Relaxed structures from a DFT study of these cases:
- interstitial N in TaSi2 (P6222)
- off-center N on Ta's site in TaSi2 (P6222)
- off-center N on Si's site in TaSi2 (P6222)

They can include metastable forms and reference structures, such as a clean host or a free molecule. Learned potentials proposed many of the starting structures, and made any amorphous part.

A periodic cell (NSi161Ta81), relaxed in r2SCAN:
243
Lattice="14.3266 0 0 -7.1633 12.4072 0 0 0 19.6811" pbc="T T T"
Si 1.157 0.653 1.007
Ta 3.59 2.068 1.036
Ta 13.109 2.061 1.036
Si 1.271 3.477 1.026
Si 5.886 0.664 1.113
Si 10.678 0.65 1.088
Ta 8.36 2.068 1.093
Si 6.034 3.485 1.091
Si 10.802 3.476 1.087
Si 3.497 4.745 1.144
Si -1.23 4.777 1.1
Si 8.305 4.794 1.098
Ta -3.567 6.196 1.099
Ta 1.2 6.206 1.097
Ta 5.973 6.206 1.093
Si -1.132 7.608 1.095
Si 3.638 7.609 1.1
Si 8.414 7.612 1.093
Si -3.641 8.932 1.096
Si 1.135 8.926 1.097
Si 5.912 8.923 1.094
Ta -1.206 10.339 1.103
Ta 3.577 10.338 1.094
Ta 8.35 10.333 1.083
Si 6.003 11.735 1.082
Si -3.53 11.762 1.103
Si 1.24 11.753 1.096
Si -0.082 1.197 3.131
Ta 7.15 0.011 3.283
Ta 2.337 0.14 3.262
Si 9.548 1.311 3.28
Si 4.694 1.438 3.294
Si 7.161 2.819 3.28
Si 11.959 2.797 3.276
Ta 0.07 4.014 3.266
Ta 9.565 4.132 3.28
Ta 4.819 4.156 3.285
Si -2.363 5.415 3.279
Si 2.412 5.38 3.294
Si 7.164 5.439 3.286
Si 0.011 6.949 3.284
Si 4.774 6.945 3.282
Si 9.562 6.961 3.279
Ta 2.387 8.249 3.287
Ta -2.385 8.275 3.271
Ta 7.166 8.268 3.281
Si -4.78 9.583 3.275
Si -0.003 9.582 3.283
Si 4.771 9.576 3.28
Si -2.414 11.145 3.279
Si 2.376 11.096 3.28
Si 7.178 11.093 3.279
Ta 4.758 12.389 3.287
N 1.327 2.181 3.539
Si 3.531 3.481 5.43
Si 3.65 0.68 5.472
Si 8.415 0.66 5.47
Si 13.193 0.665 5.47
Ta 1.209 2.088 5.525
Ta 5.995 2.066 5.482
Ta 10.747 2.068 5.462
Si -1.235 3.472 5.473
Si 8.306 3.484 5.467
Si 1.28 4.793 5.465
Si 6.028 4.788 5.483
Si 10.809 4.791 5.467
Ta -1.188 6.203 5.462
Ta 3.585 6.231 5.484
Ta 8.368 6.207 5.466
Si -3.624 7.615 5.463
Si 1.133 7.62 5.47
Si 5.917 7.617 5.466
Si -1.147 8.933 5.464
Si 3.643 8.932 5.473
Si 8.422 8.93 5.465
Ta -3.58 10.343 5.462
Ta 1.186 10.346 5.469
Ta 5.976 10.348 5.464
Si -6.019 11.759 5.473
Si -1.255 11.761 5.467
Si 3.518 11.752 5.478
Si 3.542 4.782 7.634
Si 1.143 0.653 7.689
Si 5.91 0.658 7.661
Si 10.693 0.662 7.658
Ta -1.176 2.074 7.669
Ta 3.576 2.066 7.673
Ta 8.362 2.071 7.657
Si 1.254 3.491 7.692
Si 6.03 3.482 7.66
Si 10.811 3.479 7.653
Si -1.245 4.793 7.654
Si 8.305 4.795 7.654
Ta -3.578 6.203 7.652
Ta 1.206 6.209 7.657
Ta 5.976 6.21 7.66
Si -1.13 7.616 7.651
Si 3.645 7.625 7.663
Si 8.421 7.616 7.654
Si -3.64 8.931 7.651
Si 1.137 8.934 7.655
Si 5.92 8.935 7.656
Ta -5.971 10.341 7.656
Ta -1.194 10.342 7.653
Ta 3.588 10.345 7.66
Si -3.521 11.758 7.654
Si 1.256 11.753 7.657
Si 6.027 11.755 7.66
Ta 7.164 0.003 9.842
Si 4.778 1.312 9.847
Si 9.554 1.313 9.841
Si 7.166 2.824 9.841
Si 11.943 2.826 9.844
Ta 4.78 4.141 9.845
Ta 9.556 4.134 9.84
Si 7.169 5.447 9.842
Si -2.385 5.451 9.839
Si 2.398 5.452 9.839
Si 0.002 6.961 9.841
Si 4.777 6.961 9.844
Si 9.555 6.96 9.84
Ta -2.386 8.273 9.839
Ta 2.389 8.273 9.842
Ta 7.167 8.273 9.841
Si -4.773 9.584 9.84
Si 0.001 9.586 9.841
Si 4.778 9.584 9.844
Si -2.387 11.095 9.84
Si 2.388 11.098 9.843
Si 7.164 11.095 9.844
Ta 4.775 12.405 9.848
Si -0.003 1.312 9.857
Si 2.396 2.83 9.856
Ta -0.001 4.145 9.853
Ta -4.77 12.404 9.852
Si 3.643 0.657 12.03
Si 8.415 0.657 12.028
Si 13.191 0.655 12.028
Ta 1.197 2.069 12.031
Ta 5.972 2.07 12.029
Ta 10.745 2.069 12.027
Si -1.254 3.482 12.028
Si 3.528 3.484 12.03
Si 8.302 3.481 12.027
Si 1.258 4.797 12.028
Si 6.032 4.794 12.029
Si 10.804 4.794 12.026
Ta -1.193 6.205 12.026
Ta 3.585 6.207 12.03
Ta 8.36 6.204 12.028
Si -3.638 7.617 12.026
Si 1.136 7.618 12.028
Si 5.915 7.616 12.028
Si -1.135 8.928 12.027
Si 3.64 8.928 12.029
Si 8.418 8.927 12.027
Ta -3.58 10.339 12.027
Ta 1.193 10.341 12.029
Ta 5.969 10.339 12.028
Si -6.028 11.75 12.028
Si -1.25 11.751 12.028
Si 3.521 11.751 12.029
Si 1.137 0.654 14.21
Si 5.911 0.655 14.213
Si 10.683 0.656 14.211
Ta -1.196 2.07 14.207
Ta 3.581 2.067 14.211
Ta 8.356 2.069 14.214
Si 1.25 3.484 14.209
Si 6.028 3.481 14.214
Si 10.801 3.482 14.212
Si -1.255 4.795 14.211
Si 3.523 4.795 14.215
Si 8.299 4.792 14.214
Ta -3.583 6.204 14.213
Ta 1.193 6.207 14.213
Ta 5.969 6.204 14.216
Si -1.137 7.617 14.215
Si 3.638 7.617 14.216
Si 8.415 7.615 14.214
Si -3.639 8.927 14.214
Si 1.134 8.928 14.215
Si 5.91 8.926 14.214
Ta -5.969 10.337 14.211
Ta -1.195 10.339 14.215
Ta 3.58 10.34 14.214
Si -3.523 11.749 14.213
Si 6.025 11.749 14.211
Si 1.25 11.752 14.215
Ta 2.385 -0.001 16.393
Si -0.011 1.302 16.378
Si 4.774 1.309 16.399
Si 9.544 1.308 16.4
Si 2.392 2.835 16.384
Si 7.159 2.82 16.402
Si 11.935 2.819 16.395
Ta -0.002 4.135 16.392
Ta 4.778 4.14 16.398
Ta 9.549 4.132 16.4
Si -2.391 5.446 16.399
Si 7.162 5.446 16.402
Si 2.385 5.453 16.401
Si -0.001 6.959 16.401
Si 4.771 6.954 16.406
Si 9.55 6.958 16.401
Ta -2.39 8.27 16.402
Ta 2.385 8.268 16.403
Ta 7.16 8.268 16.399
Si -4.777 9.582 16.399
Si -0.004 9.582 16.403
Si 4.769 9.579 16.399
Si -2.389 11.095 16.403
Si 2.381 11.091 16.401
Si 7.159 11.085 16.39
Ta -0.003 12.404 16.4
Ta 4.767 12.399 16.393
Ta 1.183 2.067 18.532
Si 13.188 0.639 18.563
Si 3.633 0.656 18.577
Si 8.408 0.655 18.589
Ta 5.954 2.066 18.594
Ta 10.74 2.064 18.58
Si -1.257 3.484 18.564
Si 3.517 3.481 18.572
Si 8.297 3.482 18.59
Si 1.237 4.79 18.589
Si 6.022 4.792 18.591
Si 10.801 4.79 18.587
Ta -1.198 6.204 18.587
Ta 3.576 6.197 18.602
Ta 8.359 6.199 18.588
Si -3.639 7.612 18.591
Si 1.134 7.615 18.591
Si 5.911 7.61 18.586
Si -1.14 8.929 18.592
Si 3.635 8.921 18.592
Si 8.415 8.922 18.584
Ta -3.584 10.337 18.589
Ta 1.185 10.34 18.59
Ta 5.968 10.33 18.58
Si -6.034 11.737 18.568
Si 3.515 11.747 18.584
Si -1.255 11.756 18.595
